Relaxed structures from a DFT study of Zr(OEt)4 adsorbed on hydroxylated α-Al2O3(0001), with 15.3 bridging OH per nm²

They can include metastable forms and reference structures, such as a clean host or a free molecule. Learned potentials proposed many of the starting structures, and made any amorphous part.

The free adsorbate (C8H20O4Zr), relaxed in r2SCAN+rVV10:
33
C8H20O4Zr
Zr -0.004 0.007 0.002
C -3.148 1.617 -1.984
C -1.667 1.814 -2.245
O -0.891 1.088 -1.337
H -3.744 2.184 -2.701
H -3.413 0.562 -2.07
H -3.404 1.953 -0.978
H -1.419 1.493 -3.265
H -1.409 2.877 -2.168
C 3.601 -1.712 -0.69
C 2.282 -1.968 -1.394
O 1.261 -1.175 -0.861
H 3.515 -1.942 0.373
H 3.889 -0.665 -0.791
H 4.392 -2.332 -1.116
H 2.002 -3.025 -1.297
H 2.38 -1.756 -2.466
C 3.216 1.617 1.853
C 1.748 1.916 2.09
O 0.933 1.158 1.245
H 3.422 0.56 2.031
H 3.49 1.85 0.823
H 3.843 2.211 2.521
H 1.549 2.982 1.919
H 1.483 1.7 3.133
C -3.667 -1.534 0.811
C -2.364 -1.752 1.557
O -1.316 -1.043 0.962
H -3.928 -0.475 0.802
H -3.575 -1.873 -0.222
H -4.479 -2.088 1.286
H -2.469 -1.429 2.6
H -2.112 -2.819 1.571

A slab (Al49C8H41O88Zr), relaxed in r2SCAN+rVV10 with the first 35 atoms held:
187
Lattice="12.5758 0 0 -6.2879 10.891 0 0 0 31" pbc="T T F"
Al 0.001 0 5
Al 8.085 1.556 5
Al 3.594 3.112 5
Al -0.897 4.668 5
Al 7.187 6.224 5
Al 2.696 7.78 5
Al -1.796 9.335 5
O 11.002 0.59 5.137
O 1.299 1.069 5.137
O 3.871 1.453 5.137
O 6.511 2.146 5.137
O 9.383 2.625 5.137
O -0.621 3.009 5.137
O 2.019 3.702 5.137
O 4.892 4.181 5.137
O 7.464 4.565 5.137
O -2.472 5.258 5.137
O 0.401 5.737 5.137
O 2.972 6.121 5.137
O 5.612 6.814 5.137
O -4.091 7.293 5.137
O -1.519 7.677 5.137
O 1.121 8.369 5.137
O 3.994 8.848 5.137
O 6.565 9.233 5.137
O -3.37 9.925 5.137
O -0.498 10.404 5.137
O 2.074 10.789 5.137
Al 5.391 1.038 6.002
Al 0.899 2.594 6.002
Al 8.984 4.149 6.002
Al 4.492 5.705 6.002
Al 0.001 7.261 6.002
Al -4.49 8.817 6.002
Al 3.594 10.373 6.002
Al 2.697 0.519 6.281
Al 10.779 2.074 6.282
Al 6.289 3.63 6.282
Al 1.799 5.187 6.28
Al -2.694 6.743 6.28
Al 5.39 8.299 6.279
Al 0.898 9.855 6.283
O 4.277 0.065 7.281
O 6.79 0.557 7.282
O 9.599 0.935 7.281
O -0.215 1.622 7.279
O 2.298 2.114 7.277
O 5.108 2.487 7.279
O 7.871 3.176 7.282
O 10.381 3.676 7.282
O 0.617 4.046 7.28
O 3.378 4.732 7.28
O 5.89 5.226 7.275
O 8.702 5.6 7.281
O -1.115 6.287 7.279
O 1.397 6.78 7.278
O 4.206 7.156 7.277
O 6.966 7.846 7.275
O -3.092 8.339 7.277
O -0.287 8.709 7.283
O 2.48 9.402 7.278
O 4.993 9.896 7.278
O -4.776 10.269 7.278
Al -0.893 4.669 8.141
Al 7.183 6.223 8.144
Al 2.694 7.779 8.147
Al 0 0.001 8.15
Al 8.087 1.554 8.158
Al 3.598 3.108 8.152
Al -1.798 9.335 8.161
Al 5.392 1.031 8.616
Al 0.9 2.592 8.611
Al 8.981 4.15 8.614
Al 4.486 5.703 8.611
Al 0 7.267 8.613
Al -4.495 8.824 8.604
Al 3.591 10.374 8.613
O -0.633 3.226 9.447
O 8.28 7.186 9.44
O 8.366 0.123 9.47
O 11.187 0.477 9.471
O 1.116 0.964 9.466
O 3.873 1.674 9.465
O 6.698 2.032 9.469
O 9.202 2.525 9.473
O 2.209 3.587 9.463
O 4.708 4.074 9.466
O 7.459 4.785 9.457
O -2.28 5.159 9.489
O 0.203 5.637 9.479
O 2.97 6.341 9.463
O 5.791 6.697 9.467
O -1.531 7.872 9.472
O 1.316 8.263 9.454
O 3.814 8.742 9.463
O 6.566 9.456 9.465
O -3.184 9.81 9.464
O -0.687 10.288 9.472
Al 2.704 0.511 10.383
Al 10.781 2.069 10.4
Al 6.291 3.626 10.386
Al 1.809 5.179 10.399
Al -2.74 6.75 10.357
Al 5.391 8.293 10.384
Al 0.903 9.856 10.405
Al 12.557 0.017 10.719
Al 8.069 1.578 10.734
Al 3.575 3.131 10.724
Al -0.908 4.653 10.699
Al 7.163 6.233 10.715
Al 2.681 7.801 10.71
Al -1.805 9.342 10.747
O 0.641 4.19 11.514
O 8.717 5.778 11.544
O -0.259 8.93 11.546
O 6.934 0.46 11.598
O 9.611 1.106 11.581
O -0.412 1.539 11.626
O 2.458 1.994 11.623
H 0.338 2.158 11.634
O 5.116 2.659 11.571
O 7.669 3.107 11.629
O -2.03 3.562 11.618
H 8.417 3.728 11.646
O 3.174 4.654 11.63
O 6.049 5.109 11.619
O 1.52 6.682 11.567
H -0.443 6.752 11.585
O 4.214 7.317 11.566
O 6.771 7.764 11.618
O -2.945 8.201 11.553
H 7.516 8.389 11.602
O 2.286 9.316 11.63
O 5.146 9.774 11.611
O -4.768 10.435 11.58
O -2.226 10.871 11.632
H 4.834 0.572 11.657
H 3.921 5.274 11.663
H 3.037 9.932 11.66
O -1.219 6.18 11.777
H 2.894 1.69 12.423
H 6.47 4.81 12.429
H -0.013 8.538 12.393
H 5.547 9.488 12.435
H 7.229 0.133 12.45
H 9.769 1.397 12.479
H 5.281 2.929 12.474
H -1.625 3.358 12.471
H 0.683 4.309 12.467
H 8.855 6.081 12.458
H 1.761 6.482 12.474
H 4.367 7.581 12.473
H -2.931 7.978 12.491
H -4.624 10.773 12.464
O 0.15 7.587 13.945
H -4.732 8.873 13.881
H 2.083 3.681 14.009
O -0.544 4.275 14.034
O -3.138 6.724 13.953
Zr -1.208 6.153 14.107
H 1.602 8.993 14.197
H -0.664 10.106 14.18
H -0.007 2.318 14.266
H 7.464 6.495 14.45
C 0.105 3.275 14.793
C 8.358 7.012 14.82
C 0.751 8.58 14.754
C -4.481 8.504 14.877
C 1.577 3.598 14.976
C -0.242 9.677 15.092
H -3.597 9.036 15.235
H 1.694 4.546 15.508
H 7.262 8.722 15.549
H 2.072 2.816 15.557
H 1.139 8.118 15.671
H -1.063 9.272 15.69
H 0.24 10.473 15.665
H -0.388 3.183 15.769
H 8.583 6.621 15.821
O -1.253 6.253 16.041
C -1.218 6.457 17.421
H -0.505 7.26 17.651
H 0.163 4.853 17.829
H -2.205 6.796 17.764
H -1.541 4.392 17.949
C -0.824 5.188 18.154
H -0.794 5.359 19.233

A slab (Al49C8H41O88Zr), relaxed in r2SCAN+rVV10 with the first 35 atoms held:
187
Lattice="12.5758 0 0 -6.2879 10.891 0 0 0 31" pbc="T T F"
Al 0.001 0 5
Al 8.085 1.556 5
Al 3.594 3.112 5
Al -0.897 4.668 5
Al 7.187 6.224 5
Al 2.696 7.78 5
Al -1.796 9.335 5
O 11.002 0.59 5.137
O 1.299 1.069 5.137
O 3.871 1.453 5.137
O 6.511 2.146 5.137
O 9.383 2.625 5.137
O -0.621 3.009 5.137
O 2.019 3.702 5.137
O 4.892 4.181 5.137
O 7.464 4.565 5.137
O -2.472 5.258 5.137
O 0.401 5.737 5.137
O 2.972 6.121 5.137
O 5.612 6.814 5.137
O -4.091 7.293 5.137
O -1.519 7.677 5.137
O 1.121 8.369 5.137
O 3.994 8.848 5.137
O 6.565 9.233 5.137
O -3.37 9.925 5.137
O -0.498 10.404 5.137
O 2.074 10.789 5.137
Al 5.391 1.038 6.002
Al 0.899 2.594 6.002
Al 8.984 4.149 6.002
Al 4.492 5.705 6.002
Al 0.001 7.261 6.002
Al -4.49 8.817 6.002
Al 3.594 10.373 6.002
Al 2.697 0.519 6.28
Al 10.78 2.075 6.28
Al 6.288 3.631 6.28
Al 1.798 5.187 6.282
Al -2.694 6.743 6.281
Al 5.39 8.298 6.282
Al 0.899 9.854 6.281
O 4.277 0.063 7.279
O 6.789 0.558 7.277
O 9.6 0.932 7.282
O -0.216 1.62 7.28
O 2.295 2.112 7.279
O 5.106 2.489 7.277
O 7.866 3.179 7.275
O 10.384 3.669 7.28
O 0.611 4.042 7.28
O 3.38 4.734 7.277
O 5.891 5.228 7.278
O 8.699 5.601 7.279
O -1.113 6.288 7.28
O 1.4 6.781 7.281
O 4.209 7.157 7.278
O 6.971 7.845 7.281
O -3.091 8.337 7.278
O -0.282 8.71 7.279
O 2.479 9.401 7.28
O 4.992 9.899 7.285
O -4.772 10.268 7.279
Al 0.007 0.001 8.146
Al 8.081 1.556 8.146
Al 3.595 3.111 8.151
Al -0.897 4.667 8.152
Al 7.185 6.224 8.152
Al 2.698 7.779 8.152
Al -1.793 9.332 8.152
Al 5.384 1.035 8.613
Al 0.903 2.59 8.613
Al 8.976 4.157 8.605
Al 4.49 5.704 8.612
Al 0 7.257 8.613
Al -4.489 8.816 8.613
Al 3.593 10.374 8.617
O 9.177 2.519 9.441
O 2.208 3.603 9.446
O 8.362 0.119 9.466
O 11.19 0.501 9.491
O 1.096 0.956 9.475
O 3.868 1.674 9.458
O 6.691 2.03 9.467
O -0.614 3.207 9.483
O 4.708 4.074 9.465
O 7.463 4.79 9.465
O -2.283 5.144 9.46
O 0.214 5.621 9.47
O 2.973 6.343 9.467
O 5.795 6.701 9.47
O 8.301 7.187 9.468
O -1.517 7.894 9.466
O 1.304 8.252 9.47
O 3.804 8.74 9.46
O 6.56 9.452 9.456
O -3.181 9.809 9.466
O -0.68 10.296 9.465
Al 2.707 0.515 10.403
Al 10.727 2.086 10.358
Al 6.288 3.628 10.387
Al 1.804 5.177 10.383
Al -2.689 6.734 10.387
Al 5.384 8.294 10.399
Al 0.901 9.849 10.39
Al 8.054 1.568 10.72
Al 3.576 3.121 10.722
Al -0.912 4.673 10.729
Al 7.164 6.245 10.722
Al 2.671 7.795 10.723
Al -1.812 9.352 10.723
Al 6.283 10.879 10.708
O 2.428 2.001 11.513
O 10.528 3.537 11.54
O 6.947 0.436 11.622
O 9.604 1.133 11.584
H 0.388 2.149 11.642
O 5.121 2.649 11.56
O 7.667 3.1 11.622
H 8.418 3.719 11.62
O 0.628 4.194 11.582
O 3.176 4.646 11.627
O 6.039 5.111 11.61
O 8.704 5.767 11.58
O -1.316 6.194 11.636
O 1.547 6.655 11.61
O 4.208 7.325 11.581
O 6.758 7.762 11.627
O -2.928 8.21 11.62
H 7.49 8.401 11.646
O -0.272 8.872 11.572
O 2.277 9.319 11.627
O 5.12 9.787 11.557
H 3.037 9.925 11.645
O -4.753 10.411 11.558
O -2.221 10.86 11.631
H 4.793 0.611 11.683
H 3.931 5.259 11.651
H -0.561 6.808 11.658
O -0.332 1.496 11.803
H 7.373 0.147 12.433
H 6.434 4.82 12.435
H 1.949 6.378 12.437
H -2.499 7.921 12.43
H 9.691 1.521 12.468
H 2.289 1.896 12.468
H 5.273 2.873 12.477
H 10.641 3.264 12.465
H 0.773 4.49 12.481
H 8.841 6.088 12.472
H 4.373 7.627 12.474
H -0.116 9.16 12.472
H 5.367 9.635 12.484
H -4.504 10.601 12.464
O 10.518 2.339 13.936
H -4.517 8.738 13.878
O 1.553 1.73 13.998
H 2.819 4.083 14.007
H -1.982 5.007 14.048
Zr -0.376 1.208 14.1
O 5.754 10.126 14.147
H 8.766 3.301 14.351
H 3.512 1.748 14.569
H 5.762 8.129 14.584
C 9.757 3.161 14.801
C 2.547 2.147 14.91
C -4.848 8.937 14.899
C 6.218 9.058 14.949
C 2.604 3.66 14.992
C -2.141 4.503 15.006
H -4.377 9.86 15.248
H 1.647 4.054 15.347
H -1.168 4.366 15.487
H -4.508 8.118 15.54
H -2.746 5.151 15.645
H 3.382 3.982 15.689
H 9.62 2.651 15.763
H 2.343 1.713 15.898
O -0.351 1.484 16.017
H 5.878 9.215 15.98
C -0.198 1.886 17.345
H 0.585 2.655 17.408
H -1.131 2.349 17.695
H 1.091 0.248 17.892
C 0.161 0.709 18.232
H 5.662 10.845 18.197
H 0.29 1.03 19.268

A slab (Al49C8H41O88Zr), relaxed in r2SCAN+rVV10 with the first 35 atoms held:
187
Lattice="12.5758 0 0 -6.2879 10.891 0 0 0 31" pbc="T T F"
Al 0.001 0 5
Al 8.085 1.556 5
Al 3.594 3.112 5
Al -0.897 4.668 5
Al 7.187 6.224 5
Al 2.696 7.78 5
Al -1.796 9.335 5
O 11.002 0.59 5.137
O 1.299 1.069 5.137
O 3.871 1.453 5.137
O 6.511 2.146 5.137
O 9.383 2.625 5.137
O -0.621 3.009 5.137
O 2.019 3.702 5.137
O 4.892 4.181 5.137
O 7.464 4.565 5.137
O -2.472 5.258 5.137
O 0.401 5.737 5.137
O 2.972 6.121 5.137
O 5.612 6.814 5.137
O -4.091 7.293 5.137
O -1.519 7.677 5.137
O 1.121 8.369 5.137
O 3.994 8.848 5.137
O 6.565 9.233 5.137
O -3.37 9.925 5.137
O -0.498 10.404 5.137
O 2.074 10.789 5.137
Al 5.391 1.038 6.002
Al 0.899 2.594 6.002
Al 8.984 4.149 6.002
Al 4.492 5.705 6.002
Al 0.001 7.261 6.002
Al -4.49 8.817 6.002
Al 3.594 10.373 6.002
Al 2.697 0.519 6.28
Al 10.78 2.075 6.28
Al 6.288 3.631 6.279
Al 1.797 5.187 6.283
Al -2.693 6.743 6.281
Al 5.39 8.298 6.282
Al 0.899 9.853 6.282
O 4.277 0.064 7.28
O 6.788 0.558 7.276
O 9.6 0.932 7.282
O -0.216 1.619 7.279
O 2.296 2.112 7.278
O 5.105 2.488 7.277
O 7.865 3.179 7.275
O 10.382 3.671 7.277
O 0.612 4.042 7.282
O 3.378 4.734 7.279
O 5.891 5.228 7.278
O 8.698 5.601 7.279
O -1.113 6.288 7.281
O 1.4 6.78 7.282
O 4.209 7.158 7.281
O 6.971 7.846 7.279
O -3.091 8.337 7.278
O -0.282 8.71 7.279
O 2.481 9.4 7.281
O 4.991 9.9 7.282
O -4.771 10.27 7.28
Al 0.006 0.001 8.142
Al 8.081 1.555 8.145
Al 3.594 3.111 8.148
Al -0.9 4.667 8.159
Al 7.186 6.225 8.15
Al 2.697 7.778 8.157
Al -1.792 9.331 8.152
Al 5.385 1.035 8.611
Al 0.899 2.599 8.611
Al 8.978 4.157 8.604
Al 4.489 5.707 8.613
Al 0.002 7.254 8.616
Al -4.49 8.816 8.611
Al 3.592 10.374 8.615
O 9.177 2.519 9.44
O 6.553 9.452 9.445
O 8.359 0.118 9.459
O 11.194 0.495 9.49
O 1.104 0.972 9.48
O 3.869 1.673 9.463
O 6.691 2.03 9.466
O -0.631 3.205 9.469
O 2.213 3.592 9.456
O 4.711 4.074 9.462
O 7.464 4.789 9.464
O -2.286 5.142 9.465
O 0.212 5.619 9.471
O 2.975 6.346 9.47
O 5.797 6.702 9.471
O 8.302 7.188 9.467
O -1.516 7.896 9.467
O 1.308 8.255 9.47
O 3.811 8.748 9.473
O -3.179 9.81 9.464
O -0.681 10.297 9.467
Al 2.708 0.511 10.399
Al 10.733 2.085 10.354
Al 6.29 3.627 10.383
Al 1.8 5.186 10.402
Al -2.687 6.733 10.386
Al 5.391 8.296 10.402
Al 0.902 9.849 10.388
Al 8.061 1.567 10.716
Al 3.579 3.132 10.712
Al -0.906 4.674 10.745
Al 7.165 6.242 10.719
Al 2.678 7.799 10.733
Al -1.814 9.352 10.724
Al 6.281 10.882 10.7
O 10.526 3.535 11.549
O 0.64 4.236 11.54
O -4.746 10.412 11.51
O 6.948 0.443 11.62
O 9.615 1.117 11.553
O 2.433 2.008 11.583
H 0.444 2.115 11.59
O 5.116 2.649 11.562
O 7.667 3.098 11.62
H 8.411 3.724 11.618
O 3.184 4.652 11.624
O 6.04 5.108 11.608
O 8.702 5.767 11.582
O -1.327 6.199 11.634
O 1.541 6.678 11.598
O 4.22 7.331 11.582
O 6.772 7.763 11.626
O -2.931 8.216 11.624
H 7.52 8.385 11.635
O -0.273 8.881 11.572
O 2.279 9.327 11.63
O 5.155 9.79 11.611
H 3.03 9.945 11.648
O -2.211 10.875 11.631
H 4.828 0.6 11.656
H 3.934 5.269 11.651
H -0.557 6.792 11.664
O -0.316 1.521 11.78
H 7.367 0.149 12.433
H 0.871 3.973 12.439
H 6.435 4.822 12.435
H 1.845 6.357 12.449
H -2.497 7.915 12.426
H 9.73 1.425 12.467
H 2.729 1.771 12.465
H 5.29 2.877 12.474
H 10.594 3.273 12.474
H 8.831 6.107 12.468
H 4.379 7.625 12.479
H -0.109 9.154 12.474
H 5.551 9.607 12.473
H -4.719 10.526 12.464
H 3.566 3.727 13.834
O 10.356 2.125 13.967
O 0.996 3.002 14.012
O -5.964 10.505 13.981
Zr -0.308 1.514 14.108
H -2.47 4.79 14.063
H -3.341 9.969 14.139
H 8.47 2.882 14.168
H 7.159 8.562 14.291
C 9.411 2.854 14.731
H 1.55 4.851 14.689
C 3.211 3.49 14.839
C -5.352 9.531 14.803
C 1.728 3.793 14.926
C 9.905 4.264 15
H 3.398 2.434 15.054
C -3.901 9.88 15.075
H 3.769 4.091 15.56
H -1.743 4.24 15.578
H 9.163 4.832 15.567
H -3.835 10.832 15.61
H 9.23 2.327 15.676
H -3.424 9.111 15.688
H 6.67 9.449 15.747
H 1.352 3.616 15.942
O -0.283 1.486 16.046
C -0.188 1.387 17.436
H 0.061 0.353 17.71
H 10.273 1.161 17.787
H 0.638 2.019 17.788
H 10.845 2.835 17.848
C 11.094 1.804 18.109
H 11.185 1.734 19.195

A slab (Al49C8H41O88Zr), relaxed in r2SCAN+rVV10 with the first 35 atoms held:
187
Lattice="12.5758 0 0 -6.2879 10.891 0 0 0 31" pbc="T T F"
Al 0.001 0 5
Al 8.085 1.556 5
Al 3.594 3.112 5
Al -0.897 4.668 5
Al 7.187 6.224 5
Al 2.696 7.78 5
Al -1.796 9.335 5
O 11.002 0.59 5.137
O 1.299 1.069 5.137
O 3.871 1.453 5.137
O 6.511 2.146 5.137
O 9.383 2.625 5.137
O -0.621 3.009 5.137
O 2.019 3.702 5.137
O 4.892 4.181 5.137
O 7.464 4.565 5.137
O -2.472 5.258 5.137
O 0.401 5.737 5.137
O 2.972 6.121 5.137
O 5.612 6.814 5.137
O -4.091 7.293 5.137
O -1.519 7.677 5.137
O 1.121 8.369 5.137
O 3.994 8.848 5.137
O 6.565 9.233 5.137
O -3.37 9.925 5.137
O -0.498 10.404 5.137
O 2.074 10.789 5.137
Al 5.391 1.038 6.002
Al 0.899 2.594 6.002
Al 8.984 4.149 6.002
Al 4.492 5.705 6.002
Al 0.001 7.261 6.002
Al -4.49 8.817 6.002
Al 3.594 10.373 6.002
Al 2.697 0.519 6.281
Al 10.779 2.074 6.282
Al 6.289 3.63 6.282
Al 1.799 5.187 6.28
Al -2.694 6.743 6.28
Al 5.39 8.299 6.279
Al 0.898 9.855 6.283
O 4.277 0.065 7.281
O 6.79 0.557 7.281
O 9.599 0.935 7.281
O -0.216 1.622 7.279
O 2.298 2.114 7.277
O 5.109 2.488 7.278
O 7.871 3.176 7.282
O 10.381 3.676 7.282
O 0.617 4.047 7.28
O 3.378 4.732 7.28
O 5.89 5.226 7.275
O 8.702 5.6 7.281
O -1.115 6.286 7.28
O 1.397 6.78 7.279
O 4.206 7.156 7.278
O 6.966 7.846 7.274
O -3.092 8.338 7.277
O -0.286 8.709 7.283
O 2.48 9.402 7.278
O 4.992 9.896 7.278
O -4.776 10.268 7.278
Al 0 0.001 8.149
Al -0.893 4.668 8.143
Al 7.183 6.223 8.143
Al 2.695 7.779 8.149
Al 8.087 1.555 8.157
Al 3.598 3.108 8.152
Al -1.798 9.335 8.159
Al 5.391 1.031 8.616
Al 0.9 2.593 8.611
Al 8.982 4.15 8.615
Al 4.485 5.703 8.612
Al 0 7.266 8.613
Al -4.495 8.824 8.604
Al 3.591 10.374 8.613
O -0.634 3.227 9.446
O 8.279 7.186 9.439
O 8.367 0.124 9.47
O 11.186 0.477 9.472
O 1.116 0.963 9.464
O 3.874 1.674 9.464
O 6.699 2.033 9.469
O 9.202 2.526 9.473
O 2.209 3.587 9.463
O 4.708 4.074 9.465
O 7.46 4.786 9.458
O -2.281 5.161 9.493
O 0.203 5.638 9.483
O 2.969 6.342 9.465
O 5.79 6.697 9.468
O -1.53 7.872 9.47
O 1.316 8.262 9.456
O 3.813 8.743 9.463
O 6.565 9.456 9.463
O -3.182 9.811 9.461
O -0.686 10.288 9.471
Al 2.705 0.511 10.383
Al 10.781 2.069 10.401
Al 6.29 3.625 10.385
Al 1.808 5.179 10.403
Al -2.741 6.753 10.358
Al 5.391 8.293 10.384
Al 0.905 9.857 10.403
Al 12.559 0.016 10.717
Al 8.069 1.578 10.733
Al 3.574 3.132 10.724
Al -0.907 4.652 10.702
Al 7.163 6.234 10.712
Al 2.68 7.801 10.712
Al -1.804 9.342 10.744
O 0.641 4.192 11.517
O -2.945 8.205 11.549
O -0.257 8.927 11.542
O 6.933 0.46 11.597
O 9.609 1.11 11.587
O -0.408 1.539 11.619
O 2.455 1.994 11.616
H 0.342 2.158 11.63
O 5.115 2.659 11.571
O 7.668 3.106 11.63
O -2.03 3.562 11.619
H 8.417 3.727 11.649
O 3.176 4.655 11.628
O 6.05 5.108 11.618
O 8.716 5.785 11.554
H -0.44 6.749 11.589
O 1.522 6.682 11.579
O 4.214 7.32 11.57
O 6.771 7.765 11.617
H 7.515 8.392 11.611
O 2.285 9.317 11.63
O 5.147 9.776 11.612
O -4.767 10.43 11.575
O -2.224 10.871 11.63
H 4.833 0.576 11.654
H 3.925 5.273 11.661
H 3.036 9.934 11.663
O -1.22 6.181 11.781
H 7.229 0.136 12.45
H 2.88 1.699 12.425
H 6.473 4.801 12.424
H -0.003 8.542 12.388
H 5.55 9.488 12.434
H 9.745 1.425 12.481
H 5.277 2.932 12.473
H -1.621 3.366 12.472
H 0.682 4.279 12.474
H 8.823 6.114 12.462
H 1.797 6.459 12.471
H 4.357 7.594 12.475
H -2.923 7.972 12.486
H -4.617 10.746 12.466
H 6.758 6.511 13.85
O -3.122 6.849 13.946
H 11.469 1.665 13.999
O -0.523 4.307 14.011
O 0.13 7.635 14.002
H -0.883 10.114 13.994
Zr -1.215 6.193 14.102
H 1.446 9.176 14.204
H -4.363 8.36 14.554
H 0.882 2.962 14.651
C 7.235 6.464 14.831
C -4.1 7.334 14.847
C 0.602 8.738 14.752
C -0.114 3.324 14.94
C -1.09 2.163 14.972
C -0.496 9.766 14.956
H 7.494 5.428 15.061
H 10.481 2.519 15.218
H -1.325 9.329 15.52
H -0.119 10.627 15.513
H 6.516 6.811 15.578
H -0.793 1.431 15.727
H 0.977 8.38 15.719
H -0.023 3.776 15.937
H -3.67 7.378 15.855
O -1.333 6.151 16.035
C -1.438 6.082 17.425
H -2.46 6.348 17.727
H -1.269 5.047 17.752
H 0.578 6.734 17.819
H -0.617 8.041 17.796
C -0.442 7.007 18.099
H -0.531 6.944 19.186

The free adsorbate (C8H20O4Zr), relaxed in r2SCAN+rVV10:
33
C8H20O4Zr
Zr -0.194 -0.18 0.333
C -3.106 1.993 -1.521
C -3.18 0.602 -0.921
O -1.947 0.216 -0.385
H -4.072 2.283 -1.94
H -2.827 2.722 -0.758
H -2.359 2.025 -2.316
H -3.94 0.573 -0.13
H -3.481 -0.124 -1.687
C 0.291 -2.005 3.848
C -0.202 -0.588 3.628
O -0.269 -0.278 2.267
H 1.287 -2.132 3.422
H -0.38 -2.72 3.368
H 0.338 -2.237 4.914
H 0.468 0.125 4.125
H -1.197 -0.462 4.073
C 2.368 -2.395 -1.704
C 1.109 -2.904 -1.028
O 0.426 -1.868 -0.383
H 2.12 -1.635 -2.447
H 3.04 -1.949 -0.97
H 2.894 -3.21 -2.206
H 1.362 -3.678 -0.292
H 0.443 -3.365 -1.768
C 0.996 3.069 -1.715
C 1.79 2.282 -0.692
O 1.047 1.207 -0.192
H 0.717 2.43 -2.555
H 0.081 3.462 -1.268
H 1.582 3.907 -2.098
H 2.713 1.897 -1.144
H 2.084 2.933 0.141
